Ca4FeMnNiC5 (Cm)

This crystal was modelled from Ca4FeNi2C5 (C2/m; itself a constructed crystal) by replacing 50% of the Ni by Mn in an ordered pattern.

Method
We optimised the atoms and lattice with plane-wave PBEsol in our DFT code, keeping the symmetry. For comparison we relaxed it with the hybrid HSE06 (our DFT code).

Computing times, on virtual CPUs of a shared AMD EPYC server
Method | k-points | One run
PBEsol (our DFT code) | 9×9×4 | 2.4 min on 2 CPUs
MGGAC (VASP) | 9×9×4 | not given
r2SCAN (our DFT code) | 9×9×4 | 3.4 min on 2 CPUs
HSE06 (our DFT code) | 9×9×4 | 3.1 min on 16 CPUs
PBEsol+DMFT (w2dynamics) | 10×10×10 | not given
One run is the wall time to compute the 12-atom cell from scratch, at fixed geometry with those k-points, plus any analysis of its bands, orbitals and charges, which differs between methods. DMFT's k-points and times are for primitive cells, which can have fewer atoms, and one run covers its bands and all the iterations of its loop.

A machine-learned potential finds that this structure, once disturbed, distorts and gains at least 13 meV per atom. The formation energy's elemental references include diamond-cubic C and antiferromagnetic fcc Mn. HSE06 tends to make a metal's bands too wide and its moments too large, so a GGA is often nearer to measurement. Bulk Ca4FeMnNiC5 was computed with parallel spins. At its relaxed geometry under PBEsol, one antiparallel start ends within 15 meV per magnetic atom, so the true order is left open.

Structure
The crystal is monoclinic (Cm). Its primitive cell in POSCAR format:
Ca4FeMnNiC5
1.0
5.5576 -1.8167 -0.0153
5.5576 1.8167 -0.0153
-3.7743 0 9.1806
C Ca Fe Mn Ni
5 4 1 1 1
Direct
0.4998 0.4998 0.9882
0.331 0.331 0.3942
0.6772 0.6772 0.614
0.3997 0.3997 0.3127
0.6016 0.6016 0.6858
0.1043 0.1043 0.4064
0.8981 0.8981 0.5977
0.2564 0.2564 0.8391
0.7384 0.7384 0.1692
0.9968 0.9968 0.0087
0.4576 0.4576 0.1557
0.539 0.539 0.8284

Properties
Method | Formation energy (eV/atom) | Spin moment per atom (μB) | Volume per atom (Å³) | Bulk modulus (GPa)
PBEsol | −0.052 | 0.25 | 15.43 | 85
HSE06 | n/a | 0.47 | n/a | n/a

It has no band gap in PBEsol. It has none in HSE06 either. Local-orbital LDA in the program CP2K has no result, as it didn't converge within the allowed steps. Dynamical mean-field theory (PBEsol+DMFT in w2dynamics; U = 6.6 eV and J = 0.82 eV on Fe d; U = 6 eV and J = 0.76 eV on Mn d; U = 8.5 eV and J = 0.93 eV on Ni d) describes the paramagnet at 600 K. Such results depend on U and J. The paramagnet is a bad metal, in which d electrons of Mn scatter too strongly to form quasiparticles, so it has no mass enhancement. It has unscreened d moments of up to 2.1 μB.

Stability
At 0 K, PBEsol finds no imaginary vibration at the zone centre, though r2SCAN in our DFT code finds almost no stiffness against one strain.